Relaxed surfaces of N6Ca5Mg4 (C2/m)

Miller indices refer to the conventional cell with roughly a = 14.1 Å, b = 3.6 Å, c = 8.8 Å, beta = 100.0°. A slab's termination, or an adsorbate's site, needn't be the most stable one. Unless it was free, the lattice is the bulk crystal's, which may come from another functional.

A (401) slab (20 Ca, 16 Mg and 24 N atoms), relaxed in r2SCAN:
60
Lattice="3.5999 0 0 -1.7999 19.781 0 0 0 26.4317" pbc="T T F"
Ca 1.8 0.985 7.647
Ca 1.8 11.312 7.81
Mg 1.8 14.331 7.899
N 0 13.258 8.189
Mg 0 7.875 8.306
N 1.8 19.75 8.676
Ca 0 4.879 8.782
N 1.8 6.89 8.796
N 0 9.961 8.82
N 1.8 2.989 8.933
Ca 0 17.793 8.942
N 1.8 15.994 9.172
Mg 0 1.955 9.572
Mg 0 14.932 9.722
Ca 1.8 9.203 10.145
Ca 0 12.051 10.419
Mg 1.8 6.334 10.845
Mg 1.8 19.38 10.822
Ca 1.8 3.427 11.231
N 0 5.191 11.348
N 0 18.331 11.483
Ca 1.8 16.476 11.584
N 0 1.681 11.662
N 0 14.338 11.697
N 1.8 11.278 11.778
N 1.8 7.919 12.313
Mg 1.8 13.339 12.329
Ca 0 9.725 12.513
Ca 1.8 0.799 12.783
Mg 0 6.805 12.811
Ca 0 4.062 13.649
Mg 0 17.836 13.621
Ca 0 14.916 13.918
Mg 1.8 11.303 14.103
N 1.8 16.723 14.118
N 0 10.304 14.735
N 1.8 13.363 14.654
N 1.8 3.18 14.77
Ca 1.8 8.166 14.848
N 0 6.31 14.948
N 0 19.451 15.083
Ca 0 1.433 15.201
Mg 1.8 5.261 15.61
Mg 1.8 18.307 15.586
Ca 0 12.59 16.013
Ca 1.8 15.438 16.287
Mg 0 9.709 16.709
Mg 1.8 2.905 16.86
N 1.8 8.647 17.259
N 0 1.872 17.498
Ca 0 6.848 17.49
N 0 14.68 17.612
N 1.8 17.752 17.636
Ca 0 19.763 17.65
N 1.8 4.892 17.755
Mg 0 16.766 18.126
N 0 11.384 18.243
Mg 1.8 10.31 18.533
Ca 1.8 13.329 18.622
Ca 0 3.875 18.785

A (601) slab (25 Ca, 20 Mg and 30 N atoms), relaxed in r2SCAN with the first 31 atoms held:
75
Lattice="3.5999 0 0 -1.7999 28.1548 0 0 0 26.7596" pbc="T T F"
Ca 1.8 4.072 11.333
Mg 1.8 7.025 11.332
Ca 1.8 25.459 11.274
N 0 27.441 11.442
Mg 1.8 22.371 11.643
N 0 5.817 11.71
Ca 0 12.851 11.722
N 0 2.371 11.758
Ca 1.8 1.426 12.932
N 1.8 8.459 12.944
N 1.8 11.906 12.896
Mg 1.8 20.06 13.011
N 0 14.99 13.211
Mg 0 7.251 13.322
Ca 0 10.205 13.321
Ca 1.8 16.972 13.38
Ca 0 23.74 13.439
Mg 0 26.694 13.437
N 0 18.955 13.548
Mg 1.8 13.885 13.749
Ca 0 4.365 13.828
N 1.8 25.486 13.816
N 1.8 22.039 13.864
N 1.8 3.42 15.002
Ca 0 21.094 15.038
N 0 28.128 15.05
Mg 1.8 11.574 15.117
N 0 6.504 15.317
Ca 0 1.719 15.427
Mg 1.8 26.92 15.428
Ca 1.8 8.486 15.486
Ca 1.8 2.007 7.637
N 0 0.917 8.635
Ca 0 27.221 8.784
N 1.8 25.447 8.932
Mg 0 8.832 8.976
Ca 1.8 12.367 8.985
N 1.8 3.873 9.063
Ca 0 5.785 9.114
Mg 0 24.435 9.166
N 1.8 7.797 9.35
Mg 1.8 15.338 9.439
Mg 0 2.754 9.648
N 0 14.231 9.601
Ca 0 21.344 9.716
N 0 10.853 9.756
N 1.8 20.437 10.785
Mg 0 0.343 10.864
Ca 1.8 9.954 10.926
N 1.8 16.809 10.913
Ca 0 18.579 10.998
N 0 23.388 11.047
Mg 0 15.72 11.308
Mg 0 18.225 15.452
N 0 10.557 15.713
Ca 0 15.366 15.761
N 1.8 17.136 15.846
Ca 1.8 23.991 15.833
Mg 1.8 5.447 15.895
N 1.8 13.508 15.975
Ca 0 12.601 17.043
N 0 23.092 17.003
Mg 1.8 3.036 17.111
N 0 19.713 17.159
Mg 1.8 18.607 17.32
N 1.8 26.148 17.41
Ca 1.8 0.006 17.645
Mg 0 9.51 17.593
N 0 1.917 17.697
N 1.8 8.498 17.828
Ca 1.8 21.578 17.775
Mg 0 25.113 17.783
Ca 0 6.724 17.975
N 1.8 4.874 18.125
Ca 0 3.783 19.123

A (20-1) slab (10 Ca, 8 Mg and 12 N atoms), relaxed in r2SCAN:
30
Lattice="3.5999 0 0 1.7999 10.2219 0 0 0 25.492" pbc="T T F"
Mg 3.6 8.22 7.598
Mg 3.6 1.079 7.666
Ca 1.8 4.764 7.907
N 1.8 9.224 8.153
N 1.8 2.071 8.341
N 3.6 6.171 8.433
Ca 1.8 7.401 9.674
Ca 1.8 0.026 9.914
Ca 3.6 2.873 9.964
N 1.8 4.068 11.247
Ca 3.6 5.543 11.33
N 3.6 8.125 11.314
N 3.6 0.986 11.515
Mg 1.8 2.078 12.137
Mg 1.8 9.134 12.083
Mg 1.8 4.465 13.355
Mg 3.6 7.63 13.409
N 3.6 5.557 13.976
Ca 3.6 1 14.162
N 1.8 2.475 14.245
N 1.8 8.64 14.178
Ca 3.6 3.669 15.528
Ca 1.8 6.517 15.578
Ca 3.6 9.364 15.818
N 3.6 0.371 17.059
N 1.8 4.471 17.151
N 3.6 7.54 17.339
Ca 1.8 1.778 17.585
Mg 3.6 5.463 17.826
Mg 1.8 8.545 17.894
